Relaxed structures from a DFT study of gaseous PI; name: phosphorus monoiodide

They can include metastable forms and fragments. An ion may have rearranged or come apart. Learned potentials proposed many of the starting structures.

The neutral form of PI (1 I and 1 P atoms, triplet), relaxed in ωB97X-D3(BJ):
2
pbc="F F F"
P -0.747 0.264 0.869
I 0.747 -0.264 -0.869

The cation of PI (1 I and 1 P atoms, charge +1, doublet), relaxed in ωB97X-D3(BJ):
2
pbc="F F F"
P -0.699 0.236 0.835
I 0.699 -0.236 -0.835

The anion of PI (1 I and 1 P atoms, charge -1, doublet), relaxed in ωB97X-D3(BJ):
2
pbc="F F F"
P -0.777 0.262 0.928
I 0.777 -0.262 -0.928
